Relaxed structures from a DFT study of Mo on Al's site at the superlattice intrinsic stacking fault on (111) in Al3Sc (Pm-3m)

They can include metastable forms and reference structures, such as a clean host or a free molecule. Learned potentials proposed many of the starting structures, and made any amorphous part.

A guest at one site (Al89MoSc30), relaxed in r2SCAN:
120
Lattice="8.6692 -5.0052 0 0 10.0104 0 -2.8897 -1.6684 23.5511" pbc="T T T"
Sc 5.777 -3.33 1.21
Al 1.441 -0.827 1.211
Al 4.332 -0.827 1.21
Al 7.221 -0.826 1.213
Al -0.003 1.675 1.213
Sc 2.887 1.674 1.209
Al 5.776 1.673 1.213
Al 1.442 4.178 1.212
Al 4.331 4.178 1.212
Al 7.223 4.179 1.211
Sc -0.003 6.681 1.211
Al 2.887 6.682 1.211
Al 7.222 -4.165 3.573
Sc 2.888 -1.662 3.568
Al 5.778 -1.662 3.572
Al 1.443 0.84 3.572
Al 4.333 0.84 3.57
Al 7.222 0.841 3.571
Sc -0.003 3.343 3.57
Al 2.888 3.343 3.573
Sc 5.778 3.342 3.569
Al 1.443 5.847 3.572
Al 4.333 5.845 3.572
Al -0.002 8.35 3.573
Al 4.336 -2.497 5.928
Al 7.225 -2.495 5.933
Al 2.889 0.003 5.93
Sc 5.783 0.01 5.941
Al 1.441 2.508 5.934
Al 4.339 2.51 5.934
Al 7.223 2.513 5.934
Al 0.001 5.009 5.934
Sc 2.887 5.006 5.943
Al 5.779 5.008 5.934
Al 1.448 7.516 5.929
Sc -0.005 0.009 5.951
Sc 5.778 -3.329 8.288
Al 1.439 -0.822 8.281
Al 4.342 -0.83 8.268
Al 7.235 -0.828 8.296
Al 0.001 1.665 8.319
Sc 2.894 1.665 8.293
Al 5.791 1.691 8.298
Al 1.437 4.163 8.301
Al 4.344 4.169 8.295
Al 7.233 4.181 8.32
Sc 0.015 6.685 8.291
Al 2.897 6.677 8.267
Al 7.295 -4.205 10.639
Sc 2.913 -1.675 10.585
Al 5.783 -1.584 10.643
Al 4.417 0.802 10.616
Al 7.157 0.811 10.623
Al 2.882 3.419 10.621
Al 1.519 5.795 10.616
Al 4.271 5.804 10.645
Al 1.407 0.762 10.695
Sc -0.006 3.342 10.684
Sc 5.78 3.351 10.684
Al 0.049 8.422 10.695
Al 2.861 -3.317 12.976
Sc 5.812 -3.349 12.956
Mo 1.522 -0.869 12.965
Al -1.229 -0.782 12.976
Al 4.308 -0.809 12.975
Al 0.069 1.468 12.976
Al 5.769 1.573 12.981
Sc 2.908 1.714 12.955
Al -1.555 4.215 12.982
Al 1.527 4.238 12.98
Al 4.246 4.255 12.981
Sc -0.026 6.645 12.955
Al 0.05 -1.628 15.244
Al 1.44 0.779 15.242
Al 4.348 -4.165 15.311
Al 5.785 -1.674 15.315
Al -1.438 0.837 15.318
Al 4.334 0.848 15.33
Sc -0.009 3.336 15.293
Al 2.879 3.321 15.333
Sc 5.781 3.351 15.294
Al 1.436 5.838 15.329
Al -1.431 5.864 15.332
Sc 2.921 -1.682 15.385
Al 5.781 -4.997 17.675
Al 1.426 -2.498 17.682
Al 4.343 -2.502 17.697
Sc -0.003 0.009 17.677
Al 2.881 0.023 17.682
Sc 5.777 0.011 17.665
Al -1.445 2.507 17.676
Al 1.442 2.501 17.668
Al 4.336 2.515 17.678
Al -0.005 5.005 17.679
Sc 2.885 5.01 17.665
Al -1.44 7.521 17.668
Al 2.886 -3.332 20.039
Sc 5.78 -3.329 20.049
Al -1.448 -0.827 20.042
Al 1.441 -0.826 20.041
Al 4.335 -0.824 20.041
Al -0.002 1.677 20.04
Sc 2.885 1.678 20.04
Al 5.777 1.678 20.034
Al -1.447 4.179 20.037
Al 1.44 4.178 20.035
Al 4.333 4.179 20.037
Sc -0.006 6.682 20.04
Al 4.331 -4.164 22.402
Al -0.003 -1.66 22.399
Sc 2.888 -1.661 22.402
Al 5.778 -1.659 22.402
Al -1.445 0.842 22.401
Al 1.441 0.842 22.4
Al 4.334 0.841 22.399
Sc -0.003 3.346 22.402
Al 2.887 3.345 22.399
Sc 5.776 3.346 22.402
Al -1.448 5.848 22.4
Al 1.443 5.847 22.398

A guest at one site (Al89MoSc30), relaxed in r2SCAN:
120
Lattice="8.6692 -5.0052 0 0 10.0104 0 -2.8897 -1.6684 23.5511" pbc="T T T"
Sc 5.777 -3.329 1.216
Al 1.443 -0.826 1.212
Al 4.331 -0.827 1.211
Al 7.223 -0.827 1.211
Al -0.002 1.674 1.212
Sc 2.887 1.676 1.214
Al 5.777 1.676 1.21
Al 1.443 4.178 1.213
Al 4.332 4.179 1.212
Al 7.222 4.178 1.21
Sc -0.003 6.68 1.213
Al 2.888 6.681 1.214
Al 7.227 -4.168 3.573
Sc 2.89 -1.663 3.57
Al 5.781 -1.661 3.575
Al 1.445 0.839 3.572
Al 4.335 0.839 3.575
Al 7.225 0.84 3.574
Sc 0.001 3.342 3.57
Al 2.889 3.344 3.574
Sc 5.78 3.341 3.569
Al 1.448 5.845 3.574
Al 4.334 5.845 3.574
Al 0 8.347 3.574
Al 4.335 -2.496 5.934
Al 7.231 -2.498 5.935
Sc 0.001 0.002 5.945
Al 2.894 0 5.935
Sc 5.784 0.003 5.948
Al 1.447 2.507 5.935
Al 4.342 2.508 5.934
Al 7.226 2.506 5.934
Al 0.005 5.007 5.935
Sc 2.895 5.01 5.946
Al 5.783 5.006 5.936
Al 1.45 7.513 5.932
Sc 5.787 -3.33 8.3
Al 1.457 -0.838 8.285
Al 4.341 -0.832 8.295
Al 7.24 -0.835 8.291
Al 0.007 1.678 8.285
Sc 2.898 1.673 8.303
Al 5.79 1.674 8.294
Al 1.445 4.172 8.288
Al 4.351 4.174 8.288
Al 7.224 4.169 8.292
Sc 0.007 6.675 8.296
Al 2.897 6.688 8.289
Al 7.308 -4.217 10.634
Sc 2.903 -1.659 10.649
Al 1.379 0.791 10.623
Al 4.424 0.791 10.629
Sc 0.02 3.332 10.645
Al 2.899 3.427 10.624
Al 1.53 5.801 10.633
Al 4.275 5.804 10.632
Al 0.006 8.42 10.631
Al 5.793 -1.576 10.653
Al 7.159 0.789 10.654
Sc 5.784 3.336 10.652
Sc 2.899 1.669 12.931
Al 2.909 -3.412 12.968
Sc 5.801 -3.346 12.953
Al -1.363 -0.804 12.968
Al 1.382 -0.793 12.969
Al 4.401 -0.774 13.034
Al 0.017 1.589 12.995
Al 5.767 1.589 13.034
Al -1.48 4.198 12.978
Al 1.526 4.206 12.994
Al 4.273 4.216 12.969
Sc 0.022 6.668 12.958
Al 4.347 -4.165 15.321
Al 0.004 -1.675 15.324
Sc 2.874 -1.7 15.315
Al 5.755 -1.591 15.303
Mo 4.345 0.832 15.287
Al -1.441 0.856 15.325
Al 1.554 0.855 15.338
Al 2.929 3.239 15.34
Sc 0.004 3.338 15.322
Sc 5.803 3.371 15.313
Al -1.521 5.829 15.302
Al 1.431 5.831 15.326
Al 2.922 0.059 17.593
Al 4.305 2.452 17.594
Al 5.766 -5.012 17.689
Al 1.449 -2.479 17.69
Al 4.334 -2.501 17.684
Sc -0.01 0.013 17.666
Sc 5.792 -0.001 17.694
Al -1.452 2.509 17.671
Al 1.439 2.512 17.683
Al -0.004 5.017 17.671
Sc 2.878 5.017 17.665
Al -1.442 7.515 17.684
Al 2.884 -3.332 20.044
Sc 5.77 -3.333 20.043
Al -1.448 -0.822 20.043
Al 1.445 -0.817 20.031
Al 4.319 -0.821 20.032
Al -0.007 1.677 20.039
Sc 2.881 1.681 20.046
Al 5.766 1.684 20.031
Al -1.448 4.179 20.045
Al 1.439 4.182 20.04
Al 4.325 4.173 20.031
Sc -0.003 6.689 20.043
Al 4.329 -4.163 22.399
Al -0.004 -1.655 22.398
Sc 2.885 -1.657 22.398
Al 5.775 -1.661 22.4
Al -1.448 0.842 22.401
Al 1.44 0.844 22.403
Al 4.328 0.846 22.4
Sc -0.004 3.347 22.405
Al 2.885 3.347 22.402
Sc 5.773 3.347 22.397
Al -1.447 5.85 22.401
Al 1.443 5.848 22.401

A guest at one site (Al89MoSc30), relaxed in r2SCAN:
120
Lattice="8.6692 -5.0052 0 0 10.0104 0 -2.8897 -1.6684 23.5511" pbc="T T T"
Sc 5.768 -3.326 1.209
Al 1.439 -0.823 1.211
Al 4.324 -0.825 1.207
Al 7.216 -0.824 1.212
Al -0.008 1.681 1.21
Sc 2.881 1.681 1.209
Al 5.772 1.677 1.209
Al 1.435 4.182 1.214
Al 4.324 4.183 1.211
Al 7.22 4.183 1.209
Sc -0.009 6.685 1.218
Al 2.882 6.686 1.214
Al 7.223 -4.164 3.572
Sc 2.886 -1.66 3.573
Al 5.776 -1.659 3.572
Al 1.44 0.842 3.571
Al 4.332 0.84 3.573
Al 7.22 0.841 3.574
Sc -0.004 3.346 3.574
Al 2.886 3.348 3.571
Sc 5.776 3.344 3.567
Al 1.443 5.847 3.574
Al 4.33 5.847 3.571
Al -0.003 8.353 3.574
Al 4.335 -2.498 5.932
Al 7.228 -2.495 5.933
Sc 0.002 0.006 5.946
Al 2.893 0.002 5.933
Sc 5.782 0.005 5.947
Al 1.444 2.509 5.933
Al 4.339 2.51 5.931
Al 7.225 2.511 5.933
Al 0 5.008 5.934
Sc 2.891 5.009 5.945
Al 5.781 5.006 5.932
Al 1.449 7.515 5.933
Sc 5.786 -3.334 8.293
Al 1.459 -0.834 8.286
Al 4.335 -0.834 8.291
Al 7.241 -0.836 8.29
Al 0.008 1.679 8.291
Sc 2.898 1.672 8.292
Al 5.787 1.68 8.288
Al 1.446 4.169 8.293
Al 4.349 4.17 8.286
Al 7.224 4.17 8.289
Sc 0.008 6.677 8.294
Al 2.897 6.682 8.289
Al 7.305 -4.211 10.629
Al 5.792 -1.587 10.633
Al 1.386 0.792 10.635
Al 4.417 0.793 10.631
Al 7.164 0.791 10.633
Sc 5.792 3.335 10.649
Al 2.902 3.42 10.635
Al 1.529 5.798 10.63
Al 4.278 5.797 10.628
Al 0.013 8.424 10.628
Sc 2.902 -1.668 10.651
Sc 0.013 3.336 10.665
Al 2.907 -3.421 12.968
Sc 5.796 -3.344 12.956
Al -1.359 -0.798 12.967
Al 1.389 -0.788 12.984
Al 4.423 -0.801 12.981
Al 0.025 1.574 12.991
Al 5.8 1.584 12.982
Sc 2.912 1.661 12.951
Al -1.503 4.211 12.981
Al 1.544 4.204 12.99
Al 4.274 4.205 12.984
Sc 0.019 6.671 12.954
Al 4.344 -4.187 15.307
Al 0.023 -1.659 15.307
Sc 2.909 -1.677 15.308
Al 5.793 -1.684 15.337
Al -1.441 0.834 15.318
Al 4.35 0.829 15.315
Sc 0.003 3.339 15.297
Sc 5.798 3.33 15.309
Al -1.421 5.844 15.335
Al 1.452 5.844 15.317
Al 1.489 0.893 15.403
Al 2.867 3.276 15.403
Al 5.783 -4.997 17.675
Al 1.444 -2.502 17.676
Al 4.347 -2.485 17.679
Sc -0.015 -0.025 17.661
Sc 5.783 0.004 17.668
Al 2.863 0.091 17.657
Al -1.344 2.521 17.702
Mo 1.449 2.505 17.692
Al 4.246 2.489 17.657
Al 0.039 4.918 17.701
Sc 2.91 5.039 17.66
Al -1.448 7.496 17.679
Al 2.869 -3.347 20.048
Sc 5.761 -3.322 20.046
Al -1.442 -0.801 20.047
Al 1.437 -0.826 20.039
Al 4.326 -0.828 20.026
Al 0.023 1.728 19.962
Al 5.775 1.682 20.025
Al 1.411 4.128 19.961
Al -1.456 4.184 20.043
Al 4.328 4.184 20.04
Sc -0.016 6.693 20.045
Sc 2.902 1.668 20.068
Al 4.327 -4.155 22.407
Al -0.011 -1.658 22.407
Sc 2.877 -1.659 22.396
Al 5.768 -1.654 22.4
Al 4.331 0.846 22.408
Al -1.447 0.852 22.391
Al 1.423 0.85 22.394
Sc -0.015 3.354 22.41
Al 2.872 3.36 22.393
Sc 5.773 3.356 22.396
Al 1.434 5.843 22.392
Al -1.456 5.854 22.401

A guest at one site (Al89MoSc30), relaxed in r2SCAN:
120
Lattice="8.6692 -5.0052 0 0 10.0104 0 -2.8897 -1.6684 23.5511" pbc="T T T"
Sc 5.763 -3.329 1.21
Al 1.441 -0.816 1.204
Al 4.311 -0.819 1.202
Al 7.218 -0.824 1.218
Al -0.014 1.681 1.21
Sc 2.874 1.685 1.22
Al 5.761 1.69 1.203
Al 1.431 4.185 1.21
Al 4.322 4.174 1.204
Al 7.216 4.186 1.216
Sc -0.01 6.691 1.21
Al 2.876 6.683 1.218
Al 7.217 -4.163 3.572
Sc 2.88 -1.656 3.568
Al 5.772 -1.658 3.571
Al 1.434 0.845 3.573
Al 4.326 0.845 3.573
Al 7.218 0.845 3.571
Sc -0.009 3.347 3.575
Sc 5.768 3.347 3.567
Al 2.881 3.35 3.574
Al 1.439 5.849 3.574
Al 4.323 5.847 3.57
Al -0.009 8.357 3.57
Al 4.33 -2.495 5.934
Al 7.223 -2.494 5.934
Sc -0.004 0.008 5.948
Al 2.886 0.009 5.931
Sc 5.777 0.007 5.946
Al 1.44 2.512 5.933
Al 4.334 2.512 5.931
Al 7.22 2.512 5.933
Al -0.003 5.011 5.935
Sc 2.886 5.013 5.95
Al 5.776 5.01 5.932
Al 1.441 7.516 5.93
Sc 5.783 -3.33 8.293
Al 1.454 -0.832 8.288
Al 4.331 -0.833 8.289
Al 7.236 -0.831 8.288
Al 0.002 1.682 8.288
Sc 2.894 1.674 8.293
Al 5.783 1.682 8.287
Al 1.439 4.173 8.289
Al 4.346 4.172 8.287
Al 7.22 4.173 8.289
Sc 0.004 6.679 8.294
Al 2.894 6.687 8.287
Al 7.302 -4.21 10.628
Sc 2.899 -1.666 10.648
Al 5.787 -1.582 10.63
Al 1.383 0.796 10.631
Al 4.415 0.796 10.63
Al 7.163 0.797 10.633
Al 2.897 3.42 10.632
Al 1.522 5.8 10.63
Al 4.27 5.801 10.63
Al 0.007 8.425 10.631
Sc 0.009 3.339 10.653
Sc 5.789 3.34 10.651
Al 2.904 -3.42 12.977
Sc 5.792 -3.339 12.951
Al -1.361 -0.795 12.979
Al 1.389 -0.795 12.978
Al 4.417 -0.795 12.977
Al 0.013 1.582 12.981
Al 5.791 1.588 12.982
Sc 2.903 1.665 12.96
Al -1.501 4.211 12.98
Al 1.528 4.211 12.981
Al 4.278 4.207 12.979
Sc 0.015 6.673 12.961
Al 4.361 -4.172 15.32
Al 0.023 -1.687 15.333
Sc 2.91 -1.678 15.308
Al 5.798 -1.683 15.323
Al -1.438 0.835 15.317
Al 1.476 0.831 15.33
Al 4.334 0.828 15.331
Sc 0.019 3.336 15.318
Al 2.905 3.329 15.317
Sc 5.794 3.326 15.32
Al -1.424 5.837 15.316
Al 1.454 5.849 15.33
Sc -0.003 0.009 17.644
Al 5.794 -5.008 17.691
Al 4.355 -2.509 17.671
Sc 5.804 -0.005 17.66
Al -1.43 2.501 17.692
Al 1.46 2.505 17.676
Al 4.338 2.481 17.67
Al 0.027 5.024 17.668
Sc 2.913 4.997 17.66
Al -1.433 7.505 17.677
Al 1.485 -2.449 17.759
Al 2.872 -0.05 17.756
Sc 5.783 -3.331 20.043
Al 2.861 -3.244 20.017
Mo 1.449 -0.831 20.041
Al 4.244 -0.845 20.016
Sc 2.912 1.705 20.041
Al 5.783 1.67 20.039
Al -1.454 4.162 20.039
Al 1.45 4.177 20.039
Al 4.343 4.195 20.038
Sc -0.016 6.647 20.044
Al -1.343 -0.813 20.063
Al 0.038 1.581 20.06
Al 0.022 -1.608 22.323
Al 1.411 0.793 22.321
Al 4.325 -4.163 22.388
Sc 2.898 -1.666 22.424
Al 5.773 -1.652 22.387
Al -1.458 0.849 22.408
Al 4.333 0.847 22.403
Al 2.87 3.332 22.411
Sc -0.015 3.356 22.403
Sc 5.762 3.351 22.402
Al 1.44 5.845 22.403
Al -1.445 5.869 22.412

A guest at one site (Al89MoSc30), relaxed in r2SCAN:
120
Lattice="8.6692 -5.0052 0 0 10.0104 0 -2.8897 -1.6684 23.5511" pbc="T T T"
Al 5.803 1.728 1.133
Al 7.189 4.127 1.129
Sc 5.764 -3.318 1.215
Al 1.442 -0.823 1.213
Al 4.335 -0.804 1.222
Al 7.218 -0.829 1.214
Al -0.021 1.661 1.222
Sc 2.871 1.681 1.216
Al 1.435 4.178 1.197
Al 4.321 4.185 1.217
Sc 0.009 6.673 1.234
Al 2.883 6.688 1.199
Al 7.214 -4.169 3.566
Al 5.767 -1.656 3.579
Sc 2.881 -1.65 3.568
Al 1.435 0.848 3.578
Al 7.202 0.848 3.563
Al 4.333 0.852 3.566
Sc -0.015 3.345 3.568
Al 2.877 3.352 3.571
Sc 5.764 3.354 3.578
Al 1.439 5.849 3.579
Al 4.322 5.854 3.572
Al -0.018 8.366 3.564
Al 4.326 -2.49 5.934
Al 7.217 -2.492 5.93
Sc -0.011 0.01 5.944
Al 2.882 0.01 5.931
Sc 5.771 0.013 5.945
Al 1.436 2.513 5.933
Al 4.328 2.514 5.934
Al 7.213 2.516 5.933
Al -0.006 5.013 5.93
Al 5.772 5.014 5.936
Al 1.443 7.522 5.93
Sc 2.883 5.016 5.951
Sc 5.778 -3.327 8.298
Al 1.451 -0.829 8.286
Al 4.324 -0.83 8.289
Al 7.231 -0.83 8.287
Al -0.002 1.684 8.287
Sc 2.889 1.677 8.298
Al 5.779 1.687 8.287
Al 1.435 4.174 8.291
Al 4.341 4.177 8.289
Al 7.214 4.176 8.287
Sc 0 6.682 8.291
Al 2.889 6.691 8.288
Al 7.3 -4.209 10.629
Al 5.783 -1.58 10.631
Al 1.378 0.798 10.633
Al 4.409 0.797 10.632
Al 7.157 0.798 10.631
Al 2.892 3.425 10.632
Al 1.519 5.804 10.63
Al 4.265 5.803 10.631
Al 0.003 8.429 10.631
Sc 2.893 -1.663 10.651
Sc 0.003 3.342 10.652
Sc 5.783 3.341 10.653
Al 2.899 -3.414 12.981
Sc 5.788 -3.337 12.954
Al -1.367 -0.794 12.979
Al 1.383 -0.793 12.981
Al 4.412 -0.794 12.98
Al 0.009 1.587 12.979
Al 5.788 1.586 12.98
Sc 2.896 1.67 12.96
Al -1.508 4.213 12.979
Al 1.523 4.214 12.979
Al 4.272 4.215 12.98
Sc 0.008 6.674 12.954
Al 4.356 -4.166 15.324
Al 0.012 -1.68 15.326
Sc 2.905 -1.67 15.321
Al 5.791 -1.681 15.321
Al -1.441 0.834 15.322
Al 1.462 0.836 15.324
Al 4.341 0.835 15.323
Sc 0.011 3.334 15.311
Al 2.9 3.327 15.326
Sc 5.793 3.332 15.318
Al -1.424 5.843 15.319
Al 1.45 5.842 15.322
Al 5.796 -5.003 17.672
Al 1.456 -2.509 17.673
Al 4.353 -2.497 17.686
Sc 0.014 -0.01 17.666
Al 2.912 -0.012 17.688
Sc 5.799 -0.007 17.657
Al -1.431 2.497 17.678
Al 1.458 2.501 17.672
Al 4.362 2.497 17.688
Al 0.018 5.004 17.679
Sc 2.91 5.008 17.666
Al -1.436 7.499 17.686
Al 2.916 -3.321 20.027
Sc 5.8 -3.345 20.038
Al -1.439 -0.854 20.027
Al 1.451 -0.835 20.036
Sc 2.885 1.678 20.021
Al -1.429 4.168 20.032
Al 4.345 4.177 20.035
Sc 0.023 6.67 20.037
Al 4.373 -0.782 20.119
Al 5.762 1.62 20.116
Al 0.011 1.661 20.051
Al 1.461 4.174 20.052
Al 4.338 -4.165 22.401
Al 0.002 -1.664 22.399
Sc 2.876 -1.693 22.401
Al 5.75 -1.574 22.378
Mo 4.337 0.838 22.399
Al -1.432 0.854 22.4
Al 1.543 0.856 22.425
Sc 0.003 3.342 22.4
Al 2.925 3.253 22.423
Sc 5.8 3.373 22.398
Al -1.537 5.829 22.378
Al 1.439 5.83 22.399
